Relaxed structures: P-6m2 InSe(0001) on F-43m GaAs(111)A

4 cells of InSe(0001) on 4 of GaAs(111)A, with [11-20] along [10-1]; the film is strained by −0.8% and −0.8% in the plane and +0.7% along its normal. The learned potential PET-MAD placed the film on the substrate, for up to three pairs of terminations. DFT then relaxed up to 6 Å on each side of the interface, with the rest of the substrate held and the rest of the film rigid, and the same atoms of each slab alone.

The interface (28 As, 28 Ga, 32 In and 32 Se atoms), relaxed in r2SCAN+rVV10:
120
Lattice="7.9899 0 0 3.9949 6.9194 0 0 0 69.12" pbc="T T F"
Ga 7.988 0.003 7.118
As 3.997 2.302 7.984
As 7.989 2.205 8.409
As 5.909 5.815 8.398
As 10.079 5.814 8.404
Ga 3.997 0.145 9.066
Ga 2.13 3.381 9.06
Ga 5.86 3.387 9.065
Ga 4.004 6.919 9.626
As 5.996 3.461 11.594
As 9.984 3.462 11.591
As 7.991 6.913 11.593
As 3.994 6.918 11.929
Ga 1.998 1.153 12.482
Ga 5.992 1.153 12.482
Ga 3.995 4.613 12.482
Ga 7.99 4.613 12.482
As 1.998 1.153 14.929
As 5.992 1.153 14.929
As 3.995 4.613 14.929
As 7.99 4.613 14.929
Ga 3.995 2.307 15.744
Ga 7.99 2.307 15.744
Ga 5.992 5.766 15.744
Ga 9.987 5.766 15.744
As 3.995 2.307 18.19
As 7.99 2.307 18.19
As 5.992 5.766 18.19
As 9.987 5.766 18.19
Ga 0 0 19.006
Ga 3.995 0 19.006
Ga 1.998 3.46 19.006
Ga 5.992 3.46 19.006
As 0 0 21.452
As 3.995 0 21.452
As 1.998 3.46 21.452
As 5.992 3.46 21.452
Ga 1.998 1.153 22.268
Ga 5.992 1.153 22.268
Ga 3.995 4.613 22.268
Ga 7.99 4.613 22.268
As 1.987 1.147 24.707
As 6.002 1.153 24.705
As 3.999 4.622 24.705
As 7.999 4.619 24.726
Ga 3.993 2.306 25.483
Ga 7.99 2.306 25.567
Ga 5.991 5.767 25.567
Ga 10.004 5.776 25.574
As 7.976 2.032 28.039
As 3.977 2.296 27.968
As 5.749 5.89 28.039
As 10.273 5.931 28.048
Ga 6.12 3.533 28.192
Ga 9.836 3.56 28.193
Ga 8.001 6.738 28.193
Se 0.007 0.004 31.119
Se 6.006 3.468 31.199
Se 9.985 3.469 31.196
Se 7.996 6.913 31.196
In 4.001 2.31 32.458
In 7.997 2.266 32.459
In 5.961 5.793 32.459
In 10.034 5.793 32.459
In 3.999 2.309 35.245
In 7.995 2.309 35.242
In 5.996 5.769 35.242
In 9.993 5.769 35.242
Se 0.003 0.002 36.522
Se 3.998 0.002 36.522
Se 2 3.461 36.522
Se 5.995 3.461 36.522
Se 3.996 2.313 39.667
Se 7.991 2.313 39.667
Se 5.994 5.773 39.667
Se 9.989 5.773 39.667
In 1.999 1.16 40.95
In 5.994 1.16 40.95
In 3.996 4.62 40.95
In 7.991 4.62 40.95
In 1.999 1.156 43.739
In 5.994 1.156 43.739
In 3.997 4.616 43.739
In 7.992 4.616 43.739
Se 3.997 2.309 45.023
Se 7.992 2.309 45.023
Se 5.994 5.769 45.023
Se 9.989 5.769 45.023
Se 3.996 0.007 48.167
Se 7.991 0.007 48.167
Se 5.993 3.466 48.167
Se 9.988 3.466 48.167
In 3.996 2.313 49.455
In 7.991 2.313 49.455
In 5.993 5.772 49.455
In 9.988 5.772 49.455
In 3.997 2.308 52.243
In 7.992 2.308 52.243
In 5.995 5.768 52.243
In 9.99 5.768 52.243
Se 0.003 0.002 53.531
Se 3.998 0.002 53.531
Se 2 3.461 53.531
Se 5.995 3.461 53.531
Se 3.996 2.313 56.675
Se 7.991 2.313 56.675
Se 5.994 5.773 56.675
Se 9.989 5.773 56.675
In 1.999 1.16 57.959
In 5.994 1.16 57.959
In 3.996 4.62 57.959
In 7.991 4.62 57.959
In 2.005 1.167 60.752
In 6 1.167 60.752
In 4.002 4.627 60.752
In 7.997 4.627 60.752
Se 4.003 2.319 62.039
Se 7.998 2.319 62.039
Se 6 5.779 62.039
Se 9.995 5.779 62.039

The strained slab of P-6m2 InSe(0001) alone (32 In and 32 Se atoms), relaxed in r2SCAN+rVV10:
64
Lattice="7.9899 0 0 3.9949 6.9194 0 0 0 44.8" pbc="T T F"
Se 3.993 0.007 6.959
Se 7.988 0.006 6.96
Se 5.99 3.466 6.959
Se 9.986 3.466 6.959
In 3.992 2.313 8.247
In 7.987 2.314 8.247
In 5.99 5.773 8.247
In 9.985 5.773 8.247
In 3.988 2.307 11.041
In 7.983 2.307 11.04
In 5.985 5.767 11.041
In 9.981 5.767 11.04
Se 3.988 0.001 12.325
Se 7.983 0.001 12.325
Se 5.985 3.461 12.325
Se 9.98 3.461 12.325
Se 3.986 2.313 15.469
Se 7.981 2.313 15.469
Se 5.984 5.773 15.469
Se 9.979 5.773 15.469
In 1.989 1.159 16.753
In 5.984 1.159 16.753
In 3.986 4.619 16.753
In 7.981 4.619 16.753
In 1.99 1.156 19.541
In 5.984 1.156 19.541
In 3.987 4.615 19.541
In 7.982 4.615 19.541
Se 3.987 2.309 20.826
Se 7.982 2.309 20.826
Se 5.984 5.768 20.826
Se 9.98 5.768 20.826
Se 3.986 0.006 23.97
Se 7.981 0.006 23.97
Se 5.984 3.466 23.97
Se 9.979 3.466 23.97
In 3.986 2.312 25.257
In 7.981 2.312 25.257
In 5.984 5.772 25.257
In 9.979 5.772 25.257
In 3.988 2.308 28.046
In 7.983 2.308 28.046
In 5.985 5.768 28.046
In 9.98 5.768 28.046
Se 3.988 0.001 29.333
Se 7.983 0.001 29.333
Se 5.985 3.461 29.333
Se 9.98 3.461 29.333
Se 3.986 2.313 32.478
Se 7.981 2.313 32.478
Se 5.984 5.773 32.478
Se 9.979 5.773 32.478
In 1.989 1.159 33.761
In 5.984 1.159 33.761
In 3.986 4.619 33.761
In 7.981 4.619 33.761
In 1.995 1.167 36.555
In 5.99 1.167 36.555
In 3.992 4.627 36.555
In 7.987 4.627 36.555
Se 3.993 2.319 37.841
Se 7.988 2.319 37.841
Se 5.99 5.778 37.841
Se 9.985 5.778 37.841

The interface (28 As, 28 Ga, 32 In and 32 Se atoms), relaxed in r2SCAN+rVV10:
120
Lattice="7.9899 0 0 3.9949 6.9194 0 0 0 69.12" pbc="T T F"
As 4.051 2.331 6.856
As 7.944 2.33 6.858
As 5.997 5.704 6.853
Ga 5.997 3.459 7.933
Ga 0.418 0.232 7.954
Ga 3.59 0.231 7.951
Ga 2.004 2.982 7.951
As 5.994 3.458 10.386
As 9.989 3.481 10.361
As 8.008 6.909 10.364
As 11.969 6.908 10.364
Ga 1.998 1.155 11.188
Ga 5.993 1.17 11.184
Ga 4.011 4.605 11.185
Ga 7.975 4.605 11.184
As 1.998 1.153 13.642
As 5.992 1.153 13.642
As 3.995 4.613 13.642
As 7.99 4.613 13.642
Ga 3.995 2.307 14.458
Ga 7.99 2.307 14.458
Ga 5.992 5.766 14.458
Ga 9.987 5.766 14.458
As 3.995 2.307 16.904
As 7.99 2.307 16.904
As 5.992 5.766 16.904
As 9.987 5.766 16.904
Ga 0 0 17.719
Ga 3.995 0 17.719
Ga 1.998 3.46 17.719
Ga 5.992 3.46 17.719
As 0 0 20.166
As 3.995 0 20.166
As 1.998 3.46 20.166
As 5.992 3.46 20.166
Ga 1.998 1.153 20.981
Ga 5.992 1.153 20.981
Ga 3.995 4.613 20.981
Ga 7.99 4.613 20.981
As 1.998 1.153 23.428
As 5.992 1.153 23.428
As 3.995 4.613 23.428
As 7.99 4.613 23.428
Ga 5.993 5.767 23.899
Ga 7.967 2.294 24.35
Ga 4.019 2.295 24.352
Ga 9.989 5.793 24.352
As 5.999 5.775 26.189
As 4.088 2.274 26.917
As 7.925 2.274 26.921
As 10.001 5.868 26.917
Ga 2.014 3.473 27.116
Ga 6.013 3.819 27.642
Ga 4.31 6.767 27.641
Ga 7.691 6.753 27.634
As 6.007 5.785 29.341
Se 5.965 1.168 31.392
Se 1.97 1.208 31.472
Se 3.922 4.601 31.478
Se 8.001 4.604 31.478
In 3.977 0.02 32.714
In 7.955 0.017 32.714
In 5.963 3.466 32.715
In 9.954 3.467 32.825
In 3.975 0.019 35.513
In 7.966 0.019 35.513
In 5.97 3.474 35.513
In 9.966 3.477 35.563
Se 1.974 1.169 36.807
Se 5.968 1.169 36.807
Se 3.971 4.629 36.807
Se 7.966 4.629 36.807
Se 3.969 0.021 39.952
Se 7.964 0.021 39.952
Se 5.967 3.481 39.952
Se 9.962 3.481 39.952
In 3.969 2.328 41.235
In 7.964 2.328 41.235
In 5.967 5.787 41.235
In 9.962 5.787 41.235
In 3.97 2.324 44.024
In 7.965 2.324 44.024
In 5.968 5.784 44.024
In 9.963 5.784 44.024
Se 3.97 0.017 45.308
Se 7.965 0.017 45.308
Se 5.968 3.477 45.308
Se 9.963 3.477 45.308
Se 1.972 1.174 48.452
Se 5.967 1.174 48.452
Se 3.969 4.634 48.452
Se 7.964 4.634 48.452
In 3.969 0.021 49.739
In 7.964 0.021 49.739
In 5.967 3.48 49.739
In 9.962 3.48 49.739
In 3.971 0.016 52.528
In 7.966 0.016 52.528
In 5.968 3.476 52.528
In 9.963 3.476 52.528
Se 1.974 1.169 53.816
Se 5.968 1.169 53.816
Se 3.971 4.629 53.816
Se 7.966 4.629 53.816
Se 3.969 0.021 56.96
Se 7.964 0.021 56.96
Se 5.967 3.481 56.96
Se 9.962 3.481 56.96
In 3.969 2.328 58.243
In 7.964 2.328 58.243
In 5.967 5.787 58.243
In 9.962 5.787 58.243
In 3.975 2.335 61.037
In 7.971 2.335 61.037
In 5.973 5.795 61.037
In 9.968 5.795 61.037
Se 3.976 0.027 62.323
Se 7.971 0.027 62.323
Se 5.973 3.487 62.323
Se 9.968 3.487 62.323
